Relaxed point defects in MgZnS2 (P-4m2)

Each is one defect in a periodic cell, named by the atoms that it adds and removes. Nearby atoms may have rearranged, and its site needn't be the most stable one. Unless it was free, the lattice is the bulk crystal's, which may come from another functional.

One interstitial Li atom (LiMg24S48Zn24, charge +1), relaxed in r2SCAN:
97
Lattice="0 7.7996 11.0961 7.7996 -11.6994 0 7.7996 11.6994 0" pbc="T T T"
Mg 7.799 -3.909 0.003
Mg 7.799 -0.007 0.003
Mg 7.8 3.902 0.007
S 7.8 -9.778 1.448
S 3.919 -1.952 1.448
S 11.682 -1.952 1.449
S 3.918 1.952 1.445
S 11.683 1.952 1.445
S 7.8 -5.867 1.455
S 7.801 -1.958 1.456
S 7.801 1.947 1.451
S 3.9 5.848 1.459
S 11.701 5.848 1.459
S 7.8 5.861 1.455
S 7.801 9.786 1.451
Zn 5.851 -5.833 2.77
Zn 9.75 -5.833 2.77
Zn 5.867 -1.951 2.782
Zn 9.735 -1.952 2.783
Zn 5.867 1.949 2.778
Zn 9.734 1.948 2.778
Zn 2.027 2.033 2.774
Zn 13.575 2.033 2.772
Zn 5.849 5.829 2.769
Zn 9.752 5.829 2.769
Zn 5.774 9.672 2.778
Zn 9.827 9.67 2.775
Li 7.801 11.703 2.773
S 5.849 -3.898 4.097
S 9.75 -3.898 4.098
S 1.918 0.005 4.098
S 5.841 0 4.093
S 9.759 0 4.094
S 1.952 3.92 4.108
S 5.853 3.893 4.095
S 9.747 3.892 4.094
S 13.647 3.919 4.108
S 5.851 7.778 4.103
S 9.748 7.778 4.102
S 5.884 11.703 4.099
Mg 7.799 -3.895 5.549
Mg 7.8 0.002 5.542
Mg 7.799 -7.786 5.561
Mg 3.917 0.003 5.565
Mg 11.683 0.003 5.565
Mg 3.915 3.899 5.557
Mg 7.799 3.888 5.553
Mg 11.684 3.899 5.557
Mg 3.892 7.794 5.556
Mg 7.799 7.782 5.562
Mg 11.706 7.794 5.555
Mg 7.8 11.705 5.699
S 7.8 -5.842 7.006
S 7.8 -1.944 6.996
S 3.896 1.947 7.004
S 7.801 1.939 7.005
S 11.705 1.947 7.004
S 3.909 5.846 7.001
S 7.8 5.837 7.005
S 11.69 5.846 7.001
S 7.8 9.717 7.034
S 3.914 9.752 6.996
S 11.686 9.752 6.995
S 7.801 13.689 7.044
Zn 5.844 -1.932 8.298
Zn 9.756 -1.932 8.297
Zn 5.853 1.948 8.32
Zn 9.749 1.948 8.321
Zn 1.96 5.84 8.304
Zn 5.855 5.837 8.327
Zn 9.744 5.837 8.326
Zn 13.639 5.839 8.304
Zn 5.843 9.743 8.344
Zn 9.758 9.742 8.344
Zn 5.836 13.657 8.345
Zn 9.765 13.656 8.346
S 5.847 -0.005 9.641
S 9.753 -0.004 9.641
S 5.854 3.89 9.645
S 9.746 3.89 9.645
S 1.984 7.805 9.606
S 5.853 7.789 9.644
S 9.746 7.788 9.644
S 13.614 7.804 9.606
S 5.854 11.701 9.647
S 9.746 11.701 9.647
S 1.952 3.912 9.654
S 13.647 3.912 9.654
Mg 7.798 -3.896 10.945
Mg 7.799 0.017 11.07
Mg 3.91 3.888 11.093
Mg 11.689 3.888 11.094
Mg 3.908 7.798 11.088
Mg 11.689 7.798 11.089
Mg 3.904 11.711 11.09
Mg 11.696 11.711 11.09
Mg 7.799 15.584 11.083
